Relaxed structures from a DFT study of MoO2(acac)2 adsorbed on Mo(110) precovered with 3.4 C2H5 per nm²

They can include metastable forms and reference structures, such as a clean host or a free molecule. Learned potentials proposed many of the starting structures, and made any amorphous part.

A slab (C22H44Mo101O6), relaxed in rev-vdW-DF2 with the first 50 atoms held:
173
Lattice="13.6343 0 0 -4.5448 12.8545 0 0 0 27.5" pbc="T T F"
Mo 0 0 6
Mo 2.727 0 6
Mo 5.454 0 6
Mo 8.181 0 6
Mo 10.907 0 6
Mo -0.909 2.571 6
Mo 1.818 2.571 6
Mo 4.545 2.571 6
Mo 7.272 2.571 6
Mo 9.998 2.571 6
Mo -1.818 5.142 6
Mo 0.909 5.142 6
Mo 3.636 5.142 6
Mo 6.363 5.142 6
Mo 9.089 5.142 6
Mo -2.727 7.713 6
Mo 0 7.713 6
Mo 2.727 7.713 6
Mo 5.454 7.713 6
Mo 8.181 7.713 6
Mo -3.636 10.284 6
Mo -0.909 10.284 6
Mo 1.818 10.284 6
Mo 4.545 10.284 6
Mo 7.272 10.284 6
Mo 0.909 1.286 8.226
Mo 3.636 1.286 8.226
Mo 6.363 1.286 8.226
Mo 9.089 1.286 8.226
Mo 11.816 1.286 8.226
Mo 0 3.856 8.226
Mo 2.727 3.856 8.226
Mo 5.454 3.856 8.226
Mo 8.181 3.856 8.226
Mo 10.907 3.856 8.226
Mo -0.909 6.427 8.226
Mo 1.818 6.427 8.226
Mo 4.545 6.427 8.226
Mo 7.272 6.427 8.226
Mo 9.999 6.427 8.226
Mo -1.818 8.998 8.226
Mo 0.909 8.998 8.226
Mo 3.636 8.998 8.226
Mo 6.363 8.998 8.226
Mo 9.089 8.998 8.226
Mo -2.727 11.569 8.226
Mo 0 11.569 8.226
Mo 2.727 11.569 8.226
Mo 5.454 11.569 8.226
Mo 8.181 11.569 8.226
Mo 5.437 0.003 10.446
Mo 9.973 2.582 10.426
Mo 6.378 5.141 10.448
Mo 0.928 5.165 10.443
Mo 11.802 5.15 10.442
Mo 0.004 7.711 10.444
Mo 4.548 10.265 10.444
Mo 6.379 12.831 10.407
Mo 3.63 12.85 10.434
Mo 0.004 0.006 10.473
Mo 2.72 -0.001 10.484
Mo 1.833 2.571 10.497
Mo 4.536 2.567 10.473
Mo 7.263 2.582 10.456
Mo 12.721 2.578 10.469
Mo 3.662 5.131 10.469
Mo 9.098 5.148 10.469
Mo 2.75 7.7 10.456
Mo 5.445 7.709 10.467
Mo 8.2 7.726 10.469
Mo 10.906 7.694 10.484
Mo -0.903 10.281 10.452
Mo 1.819 10.278 10.464
Mo 7.294 10.28 10.457
Mo 9.999 10.277 10.492
Mo 9.138 1.239 12.553
Mo 6.408 1.267 12.596
Mo 11.712 1.311 12.562
Mo -0.028 3.898 12.56
Mo 5.421 3.895 12.641
Mo 1.871 6.419 12.558
Mo 4.562 6.443 12.637
Mo 7.278 6.374 12.569
Mo 10.019 6.39 12.624
Mo 0.963 8.922 12.552
Mo -1.74 8.991 12.601
Mo 6.419 9.051 12.581
Mo -2.675 11.593 12.601
Mo 2.696 11.571 12.558
Mo 5.417 11.566 12.569
Mo 3.709 1.269 12.672
Mo 2.688 3.83 12.718
Mo 8.213 3.753 12.675
Mo 10.892 3.855 12.704
Mo -0.894 6.388 12.731
Mo 3.684 9.034 12.713
Mo 9.081 9.032 12.708
Mo 0.004 11.513 12.683
Mo 8.232 11.605 12.7
Mo 0.891 1.219 12.782
O 1.162 2.99 13.944
O 12.893 0.463 13.976
C 7.973 2.052 14.356
C 3.96 2.902 14.442
C 5.798 5.782 14.432
C -1.474 10.638 14.364
C 3.91 10.804 14.373
C 7.841 9.822 14.452
H 3.698 0.635 14.611
H 6.998 1.529 14.633
H 5.995 4.683 14.576
H 6.87 6.179 14.572
H 9.726 8.592 14.632
H -1.731 9.546 14.599
H 4.899 11.329 14.601
H 0.675 11.403 14.639
H 8.767 1.309 14.672
H 5.007 3.21 14.682
O 11.249 3.982 14.705
H 8.145 4.301 14.677
C 11.351 5.401 14.651
H 3.946 8.545 14.708
H 6.816 9.397 14.684
H 3.14 11.546 14.731
Mo -0.709 2.463 14.803
H 7.768 10.887 14.784
H -2.376 11.201 14.754
H 3.32 3.711 14.876
C -0.933 5.936 14.983
H -0.911 7.027 15.14
C 3.693 1.609 15.213
C 8.146 3.298 15.223
H 9.27 6.009 15.154
C 3.825 9.55 15.243
C -0.24 10.992 15.202
C 8.903 9.097 15.261
C 10.291 6.008 15.576
H 3.973 6.127 15.613
H 2.704 1.635 15.688
H 9.12 3.279 15.731
C 5.065 6.243 15.708
H 0.168 10.098 15.7
C -0.03 5.247 15.82
H 10.561 7.039 15.834
H 2.859 9.482 15.764
H 5.273 7.302 15.911
H 8.493 8.265 15.851
H 9.465 9.787 15.911
O 0.574 1.356 16.03
H 4.481 1.417 15.962
O 11.367 1.766 15.977
H 7.329 3.412 15.957
H 1.32 6.927 15.978
H 4.642 9.512 15.985
H -0.452 11.761 15.96
O -0.088 3.991 16.072
H 4.898 12.758 16.45
H 10.274 5.41 16.507
C 1.048 6.018 16.537
H 5.387 5.666 16.595
H 1.935 5.384 16.671
C 11.383 0.751 16.763
H -2.681 11.913 16.776
C 0.221 0.43 16.857
C 12.541 0.066 17.171
C 10.033 0.328 17.28
H 0.688 6.313 17.537
C -3.179 12.561 17.517
H 9.483 1.205 17.65
H 2.113 0.431 17.871
H 7.865 12.105 17.882
H 5.563 12.432 18.077
H -3.512 11.939 18.357

A slab (C22H44Mo101O6), relaxed in rev-vdW-DF2 with the first 50 atoms held:
173
Lattice="13.6343 0 0 -4.5448 12.8545 0 0 0 27.5" pbc="T T F"
Mo 0 0 6
Mo 2.727 0 6
Mo 5.454 0 6
Mo 8.181 0 6
Mo 10.907 0 6
Mo -0.909 2.571 6
Mo 1.818 2.571 6
Mo 4.545 2.571 6
Mo 7.272 2.571 6
Mo 9.998 2.571 6
Mo -1.818 5.142 6
Mo 0.909 5.142 6
Mo 3.636 5.142 6
Mo 6.363 5.142 6
Mo 9.089 5.142 6
Mo -2.727 7.713 6
Mo 0 7.713 6
Mo 2.727 7.713 6
Mo 5.454 7.713 6
Mo 8.181 7.713 6
Mo -3.636 10.284 6
Mo -0.909 10.284 6
Mo 1.818 10.284 6
Mo 4.545 10.284 6
Mo 7.272 10.284 6
Mo 0.909 1.286 8.226
Mo 3.636 1.286 8.226
Mo 6.363 1.286 8.226
Mo 9.089 1.286 8.226
Mo 11.816 1.286 8.226
Mo 0 3.856 8.226
Mo 2.727 3.856 8.226
Mo 5.454 3.856 8.226
Mo 8.181 3.856 8.226
Mo 10.907 3.856 8.226
Mo -0.909 6.427 8.226
Mo 1.818 6.427 8.226
Mo 4.545 6.427 8.226
Mo 7.272 6.427 8.226
Mo 9.999 6.427 8.226
Mo -1.818 8.998 8.226
Mo 0.909 8.998 8.226
Mo 3.636 8.998 8.226
Mo 6.363 8.998 8.226
Mo 9.089 8.998 8.226
Mo -2.727 11.569 8.226
Mo 0 11.569 8.226
Mo 2.727 11.569 8.226
Mo 5.454 11.569 8.226
Mo 8.181 11.569 8.226
Mo 2.7 0.014 10.445
Mo 9.97 2.575 10.431
Mo 3.669 5.138 10.439
Mo 0.922 5.169 10.428
Mo -0.001 7.713 10.428
Mo 1.826 10.292 10.437
Mo 6.374 12.828 10.433
Mo 0.022 0.007 10.483
Mo 5.454 0.001 10.478
Mo 8.158 0.017 10.464
Mo 1.833 2.574 10.469
Mo 4.555 2.554 10.463
Mo 7.276 2.564 10.471
Mo 12.718 2.574 10.464
Mo 6.38 5.136 10.461
Mo 9.099 5.144 10.475
Mo 11.796 5.147 10.453
Mo -2.707 7.681 10.472
Mo 2.744 7.708 10.452
Mo 5.481 7.69 10.46
Mo 8.193 7.717 10.472
Mo -3.632 10.28 10.475
Mo -0.912 10.273 10.466
Mo 4.553 10.282 10.462
Mo 7.284 10.284 10.454
Mo -0.001 3.908 12.54
Mo 1.841 6.438 12.522
Mo 3.687 8.967 12.531
Mo 9.115 8.983 12.54
Mo 0.024 11.558 12.531
Mo 9.135 1.226 12.589
Mo 3.678 1.252 12.627
Mo 11.737 1.342 12.58
Mo 2.729 3.83 12.637
Mo 5.415 3.907 12.59
Mo 7.269 6.374 12.586
Mo -1.771 9.014 12.617
Mo 0.978 8.987 12.619
Mo 5.415 11.593 12.561
Mo 8.228 3.751 12.684
Mo 10.914 3.844 12.717
Mo -0.873 6.407 12.723
Mo 4.546 6.431 12.691
Mo 10.029 6.384 12.675
Mo 6.391 9.056 12.684
Mo -2.693 11.482 12.688
Mo 2.692 11.525 12.692
Mo 8.257 11.597 12.682
Mo 0.938 1.218 12.784
Mo 6.275 1.339 12.791
O 1.283 3.053 13.905
O 12.944 0.505 13.973
C 8.069 2.104 14.409
C 5.74 5.582 14.4
C 1.21 10.68 14.377
C 6.582 10.724 14.394
H 3.751 0.782 14.619
C 11.371 5.481 14.601
H 9.287 6.431 14.646
H 0.999 9.576 14.609
C -2.308 10.234 14.632
H 3.383 11.4 14.62
C 4.799 1.24 14.707
H 8.888 1.369 14.692
H 7.129 1.595 14.748
O 11.267 4.074 14.72
H 8.211 4.362 14.655
H 5.797 4.492 14.667
H 6.771 5.976 14.667
H 3.904 6.871 14.661
H 6.577 8.463 14.673
H -1.631 9.319 14.7
H 7.532 11.214 14.723
H 5.792 11.477 14.693
Mo -0.582 2.537 14.782
H 0.313 11.194 14.797
C -0.951 6.052 15
H 9.41 9.22 15.041
H -1.676 10.991 15.134
H 5.329 0.388 15.168
C 8.278 3.373 15.229
H -0.964 7.134 15.189
C 6.4 9.452 15.225
C 2.439 11.088 15.2
C 10.208 6.198 15.283
C 4.68 6.265 15.255
H 4.062 3.198 15.351
C 10.096 9.961 15.505
H 5.388 9.38 15.648
H 9.284 3.385 15.668
H 10.531 7.15 15.717
H 9.512 10.879 15.667
C 4.646 2.353 15.752
C -0.016 5.366 15.803
H 4.076 5.533 15.808
H 2.814 10.241 15.799
O 0.792 1.482 15.924
H 2.23 11.937 15.87
O 11.552 1.837 16.016
H 7.514 3.499 16.012
O -0.002 4.101 16.012
H 5.105 7.003 15.953
H 1.229 7.117 16.047
H 7.145 9.39 16.037
H 5.619 2.738 16.093
H 9.802 5.551 16.078
H -3.265 9.559 16.502
H 9.695 0.011 16.565
H 4.107 1.99 16.646
H 1.944 5.576 16.642
C 1.02 6.162 16.553
H -2.105 12.546 16.735
C 0.504 0.605 16.823
C 11.646 0.841 16.827
C 12.846 0.222 17.214
C 10.332 0.369 17.392
C 1.707 -0.001 17.497
H 0.656 6.374 17.572
H 9.803 1.212 17.861
H 8.228 12.284 17.96
H 2.192 0.763 18.125
H -3.101 11.993 18.125
H 5.912 12.417 18.124

A slab (C22H44Mo101O6), relaxed in rev-vdW-DF2 with the first 50 atoms held:
173
Lattice="13.6343 0 0 -4.5448 12.8545 0 0 0 27.5" pbc="T T F"
Mo 0 0 6
Mo 2.727 0 6
Mo 5.454 0 6
Mo 8.181 0 6
Mo 10.907 0 6
Mo -0.909 2.571 6
Mo 1.818 2.571 6
Mo 4.545 2.571 6
Mo 7.272 2.571 6
Mo 9.998 2.571 6
Mo -1.818 5.142 6
Mo 0.909 5.142 6
Mo 3.636 5.142 6
Mo 6.363 5.142 6
Mo 9.089 5.142 6
Mo -2.727 7.713 6
Mo 0 7.713 6
Mo 2.727 7.713 6
Mo 5.454 7.713 6
Mo 8.181 7.713 6
Mo -3.636 10.284 6
Mo -0.909 10.284 6
Mo 1.818 10.284 6
Mo 4.545 10.284 6
Mo 7.272 10.284 6
Mo 0.909 1.286 8.226
Mo 3.636 1.286 8.226
Mo 6.363 1.286 8.226
Mo 9.089 1.286 8.226
Mo 11.816 1.286 8.226
Mo 0 3.856 8.226
Mo 2.727 3.856 8.226
Mo 5.454 3.856 8.226
Mo 8.181 3.856 8.226
Mo 10.907 3.856 8.226
Mo -0.909 6.427 8.226
Mo 1.818 6.427 8.226
Mo 4.545 6.427 8.226
Mo 7.272 6.427 8.226
Mo 9.999 6.427 8.226
Mo -1.818 8.998 8.226
Mo 0.909 8.998 8.226
Mo 3.636 8.998 8.226
Mo 6.363 8.998 8.226
Mo 9.089 8.998 8.226
Mo -2.727 11.569 8.226
Mo 0 11.569 8.226
Mo 2.727 11.569 8.226
Mo 5.454 11.569 8.226
Mo 8.181 11.569 8.226
Mo 9.965 2.579 10.431
Mo 0.92 5.154 10.435
Mo 0.004 7.702 10.446
Mo 0.905 12.836 10.444
Mo 6.369 12.826 10.432
Mo 3.631 12.851 10.441
Mo 0.014 0.004 10.466
Mo 2.717 0.03 10.457
Mo 1.817 2.585 10.481
Mo 4.531 2.58 10.47
Mo 7.269 2.575 10.451
Mo 12.716 2.575 10.47
Mo 3.655 5.146 10.464
Mo 6.382 5.149 10.452
Mo 9.109 5.136 10.47
Mo 11.795 5.15 10.451
Mo -2.707 7.702 10.508
Mo 2.74 7.707 10.454
Mo 5.459 7.707 10.467
Mo 8.182 7.705 10.47
Mo -3.635 10.285 10.457
Mo -0.912 10.272 10.472
Mo 1.832 10.282 10.451
Mo 4.56 10.284 10.46
Mo 7.285 10.272 10.459
Mo 7.292 6.42 12.531
Mo 3.706 1.235 12.604
Mo 9.125 1.228 12.588
Mo 6.399 1.291 12.582
Mo 11.7 1.343 12.567
Mo 5.367 3.84 12.597
Mo -0.016 3.901 12.563
Mo 1.874 6.454 12.588
Mo 3.661 8.937 12.586
Mo 0.887 9.033 12.586
Mo 9.163 9.034 12.602
Mo -2.706 11.535 12.607
Mo 0.009 11.612 12.588
Mo 5.405 11.571 12.574
Mo 2.734 3.819 12.737
Mo 8.144 3.787 12.677
Mo 10.885 3.835 12.708
Mo -0.854 6.381 12.736
Mo 4.567 6.438 12.671
Mo 10.036 6.364 12.677
Mo -1.798 9.013 12.68
Mo 6.442 9.059 12.684
Mo 2.714 11.496 12.68
Mo 8.213 11.642 12.663
Mo 0.896 1.214 12.78
O 1.191 3.009 13.934
O 12.898 0.488 13.961
C 7.879 2.065 14.345
C 3.37 7.303 14.402
C -2.988 9.96 14.415
C 6.604 10.718 14.396
C 1.21 10.754 14.382
C 4.018 3.259 14.545
H 6.913 1.521 14.613
H 7.844 4.328 14.646
C 11.272 5.408 14.602
H 9.207 6.41 14.595
H 1.056 9.651 14.629
H -3.117 11.079 14.605
H 4.153 1.01 14.725
H 8.689 1.349 14.693
H 5.091 3.617 14.671
O 11.176 3.999 14.721
H 5.211 6.044 14.709
H 2.328 6.954 14.665
H 3.348 8.409 14.659
H 6.559 8.458 14.69
H 9.627 9.558 14.704
H 0.261 11.242 14.748
H 7.553 11.218 14.717
H 3.339 11.533 14.683
H 5.808 11.466 14.697
Mo -0.687 2.496 14.8
H -1.095 8.892 14.891
C -1.057 5.98 15.031
H 3.437 4.033 15.089
C 7.991 3.327 15.197
C 6.442 9.454 15.242
C 2.372 11.274 15.239
C 3.857 1.938 15.3
C 10.088 6.106 15.264
C 4.393 6.592 15.289
H -1.098 7.047 15.255
C -1.93 9.445 15.399
H 2.82 1.807 15.634
H 8.977 3.381 15.678
H 5.449 9.413 15.713
H 10.397 7.019 15.786
H 2.092 12.194 15.775
C -0.172 5.297 15.89
H 3.931 5.814 15.913
H 4.945 7.288 15.934
H -1.432 10.28 15.915
O 0.638 1.402 15.97
O 11.427 1.771 16
H 7.19 3.385 15.954
H 9.62 5.418 15.985
H 7.223 9.383 16.019
H 2.715 10.519 15.967
O -0.133 4.027 16.067
H 4.526 1.882 16.182
H -2.348 8.765 16.157
H 9.497 0.003 16.453
H 0.822 7.142 16.462
H -2.34 12.296 16.549
H 1.781 5.64 16.717
C 0.326 0.436 16.767
C 11.482 0.735 16.759
C 0.775 6.085 16.757
C 12.659 0.05 17.111
C 10.151 0.281 17.298
C -3.034 12.574 17.358
H 9.658 1.112 17.824
H 0.437 6.023 17.804
H 8.012 12.057 17.789
H -3.326 11.677 17.918
H 2.058 0.4 18.03
H 5.7 12.279 17.977

A slab (C22H44Mo101O6), relaxed in rev-vdW-DF2 with the first 50 atoms held:
173
Lattice="13.6343 0 0 -4.5448 12.8545 0 0 0 32.5" pbc="T T F"
Mo 0 0 6
Mo 2.727 0 6
Mo 5.454 0 6
Mo 8.181 0 6
Mo 10.907 0 6
Mo -0.909 2.571 6
Mo 1.818 2.571 6
Mo 4.545 2.571 6
Mo 7.272 2.571 6
Mo 9.998 2.571 6
Mo -1.818 5.142 6
Mo 0.909 5.142 6
Mo 3.636 5.142 6
Mo 6.363 5.142 6
Mo 9.089 5.142 6
Mo -2.727 7.713 6
Mo 0 7.713 6
Mo 2.727 7.713 6
Mo 5.454 7.713 6
Mo 8.181 7.713 6
Mo -3.636 10.284 6
Mo -0.909 10.284 6
Mo 1.818 10.284 6
Mo 4.545 10.284 6
Mo 7.272 10.284 6
Mo 0.909 1.286 8.227
Mo 3.636 1.286 8.227
Mo 6.363 1.286 8.227
Mo 9.089 1.286 8.227
Mo 11.816 1.286 8.227
Mo 0 3.856 8.227
Mo 2.727 3.856 8.227
Mo 5.454 3.856 8.227
Mo 8.181 3.856 8.227
Mo 10.907 3.856 8.227
Mo -0.909 6.427 8.227
Mo 1.818 6.427 8.227
Mo 4.545 6.427 8.227
Mo 7.272 6.427 8.227
Mo 9.999 6.427 8.227
Mo -1.818 8.998 8.227
Mo 0.909 8.998 8.227
Mo 3.636 8.998 8.227
Mo 6.363 8.998 8.227
Mo 9.089 8.998 8.227
Mo -2.727 11.569 8.227
Mo 0 11.569 8.227
Mo 2.727 11.569 8.227
Mo 5.454 11.569 8.227
Mo 8.181 11.569 8.227
Mo 10.005 2.569 10.448
Mo 3.632 5.151 10.433
Mo 2.731 7.703 10.435
Mo 7.282 10.298 10.448
Mo 2.723 0.013 10.466
Mo 5.452 0 10.457
Mo 10.904 0.021 10.465
Mo 1.812 2.564 10.454
Mo 4.532 2.574 10.462
Mo 7.272 2.564 10.454
Mo 12.711 2.553 10.458
Mo 0.91 5.137 10.452
Mo 9.09 5.149 10.454
Mo -1.802 5.153 10.453
Mo 6.348 5.152 10.466
Mo -2.724 7.709 10.458
Mo 0.015 7.702 10.466
Mo 5.454 7.716 10.454
Mo 8.17 7.702 10.452
Mo -0.915 10.296 10.462
Mo 1.83 10.278 10.459
Mo 4.549 10.293 10.453
Mo 9.996 10.285 10.452
Mo 3.639 12.836 10.458
Mo 9.091 12.847 10.474
Mo -0.009 11.551 12.539
Mo 6.404 1.312 12.555
Mo 9.099 1.341 12.607
Mo 0.927 1.372 12.611
Mo 2.79 3.808 12.592
Mo -0.009 3.916 12.587
Mo 5.47 3.856 12.59
Mo 8.122 3.893 12.553
Mo 10.854 3.853 12.613
Mo 1.842 6.384 12.622
Mo 10.004 6.424 12.576
Mo 4.526 6.471 12.62
Mo 6.374 8.949 12.576
Mo -1.757 8.966 12.552
Mo 0.894 9.002 12.587
Mo 9.152 8.993 12.624
Mo 3.568 9.056 12.599
Mo 5.455 11.498 12.622
Mo 8.126 11.575 12.587
Mo 3.644 1.264 12.707
Mo 11.83 1.304 12.698
Mo -0.904 6.421 12.709
Mo 7.269 6.439 12.718
Mo -2.767 11.526 12.683
Mo 2.738 11.599 12.711
C 2.482 2.175 14.422
C 10.589 2.159 14.39
C 0.346 5.553 14.398
C 6.006 7.325 14.381
C 3.923 10.711 14.421
C 9.347 10.695 14.359
H 4.298 0.836 14.633
H 6.007 8.431 14.638
H 9.175 9.594 14.624
H -2.14 11.466 14.626
H 2.111 12.048 14.647
H 12.446 0.911 14.682
H 1.445 1.834 14.715
H 9.547 1.792 14.656
H 2.497 3.279 14.677
H 10.547 3.262 14.661
H 0.345 4.447 14.652
H 1.393 5.889 14.677
H 7.844 6.034 14.686
H -1.495 6.827 14.699
H 4.96 6.99 14.668
H 3.882 9.612 14.688
H 4.974 11.022 14.704
H 8.399 11.188 14.73
C 3.542 1.458 15.25
C -3.11 11.201 15.193
C 11.618 1.452 15.267
C -0.671 6.272 15.276
C 7.024 6.612 15.256
C 2.902 11.472 15.259
H 4.184 2.164 15.795
H -3.373 12.107 15.757
H 3.115 0.716 15.941
H 11.168 0.654 15.877
H 12.176 2.156 15.904
H -1.232 5.57 15.911
H 6.555 5.848 15.892
H -0.205 7.061 15.885
H 7.591 7.323 15.871
H -2.736 10.428 15.883
H 2.295 10.801 15.883
H 3.367 12.259 15.87
H 7.774 3.036 16.078
H 10.193 7.703 16.213
H 10.099 4.926 16.814
H 9.269 2.628 16.947
C 8.243 2.993 17.08
C 10.301 7.556 17.304
C 9.27 5.268 17.436
H -2.329 7.147 17.479
H 7.663 2.293 17.694
C 8.212 4.364 17.696
C 9.243 6.609 17.798
H 10.204 8.524 17.808
O 7.186 4.665 18.38
O 5.505 6.896 18.383
O 8.317 7.167 18.517
Mo 6.704 6.503 19.537
O 5.58 5.166 20.544
O 8.31 5.492 20.687
O 6.701 7.78 20.669
H 4.069 3.033 20.758
H 10.266 3.709 21.068
C 5.833 4.117 21.266
C 8.284 4.432 21.379
C 4.608 3.348 21.664
C 7.098 3.713 21.667
C 9.605 3.948 21.915
H 3.93 4.005 22.229
H 4.853 2.469 22.27
H 7.175 2.813 22.273
H 10.086 4.761 22.477
H 9.505 3.065 22.556
